Relaxed structures: RhIn2

One point defect at a time was put into RhIn2: In-on-Rh antisite; B interstitial. The perfect cell has 24 atoms. Its lattice was held, and the atoms relaxed.

RhIn2 (I4/mcm), relaxed in r2SCAN:
{"group": "I4/mcm", "cell": {"a": 6.42, "c": 5.916}, "sites": [["In", "8h", 0.2035, 0.2965, 0.5], ["Rh", "4a", 0, 0, 0.25]]}

A neutral In-on-Rh antisite in RhIn2 (I4/mcm), 24-atom cell, relaxed in r2SCAN:
{"group": "I422", "cell": {"a": 9.08, "c": 11.832}, "sites": [["In", "2b", 0, 0, 0.5], ["In", "16k", 0.0712, 0.2466, 0.8754], ["In", "16k", 0.0789, 0.264, 0.3689], ["Rh", "2a", 0, 0, 0], ["Rh", "4c", 0, 0.5, 0], ["Rh", "4d", 0, 0.5, 0.25], ["Rh", "4e", 0, 0, 0.2666]]}

A neutral In-on-Rh antisite in RhIn2 (I4/mcm), 24-atom cell, relaxed in PBEsol:
{"group": "I422", "cell": {"a": 9.003, "c": 11.549}, "sites": [["In", "2b", 0, 0, 0.5], ["In", "16k", 0.0758, 0.2473, 0.8752], ["In", "16k", 0.0845, 0.2631, 0.3692], ["Rh", "2a", 0, 0, 0], ["Rh", "4c", 0, 0.5, 0], ["Rh", "4d", 0, 0.5, 0.25], ["Rh", "4e", 0, 0, 0.2643]]}

A neutral B interstitial in RhIn2 (I4/mcm), 24-atom cell, relaxed in r2SCAN:
25
Lattice="0 -6.4204 -5.9161 0 6.4204 -5.9161 6.4204 0 5.9161" pbc="T T T"
In 1.129 -2.091 -6.002
In 1.089 4.364 -5.957
In 1.99 1.22 -5.927
In 4.235 -1.025 -5.804
Rh 3.185 -3.181 -4.466
Rh 6.391 0.025 -4.466
Rh 3.481 3.442 -4.531
In 1.352 1.858 -3.08
In 1.328 -4.538 -2.998
In 5.12 -1.91 -2.986
In 1.902 -1.236 -3.014
In 4.446 1.308 -3.014
In 1.81 5.062 -3.022
In 5.009 4.622 -2.627
Rh 3.157 -3.189 -1.521
Rh 6.399 0.054 -1.521
Rh 3.119 3.235 -1.503
In 3.996 -0.785 -0.344
In 5.301 -4.339 -0.086
In 1.986 1.224 -0.019
In 5.266 2.121 -0.04
B 5.4 -2.19 0.992
Rh 6.188 -0.271 1.385
In 4.569 1.4 2.894
Rh 6.395 0.091 4.413

A neutral B interstitial in RhIn2 (I4/mcm), 24-atom cell, relaxed in PBEsol:
25
Lattice="0 -6.3662 -5.7744 0 6.3662 -5.7744 6.3662 0 5.7744" pbc="T T T"
In 2.019 -1.106 -8.704
In 1.101 -2.074 -5.885
In 1.984 1.2 -5.774
In 1.098 4.331 -5.775
In 4.186 -1.003 -5.71
Rh 3.163 -3.138 -4.364
Rh 6.321 0.02 -4.364
Rh 3.433 3.42 -4.412
In 1.986 -1.104 -2.973
In 4.287 1.197 -2.973
In 1.154 2.029 -3.003
In 4.289 -5.202 -2.93
In 1.142 -4.325 -2.928
In 5.237 -2.054 -2.934
In 5.287 4.263 -2.475
Rh 3.137 -3.149 -1.495
Rh 6.332 0.046 -1.495
Rh 3.1 3.213 -1.482
In 3.965 -0.781 -0.367
In 5.257 -4.285 -0.111
In 1.959 1.224 -0.014
In 5.218 2.086 -0.001
B 5.332 -2.148 0.995
Rh 6.13 -0.249 1.362
Rh 6.336 0.083 4.292
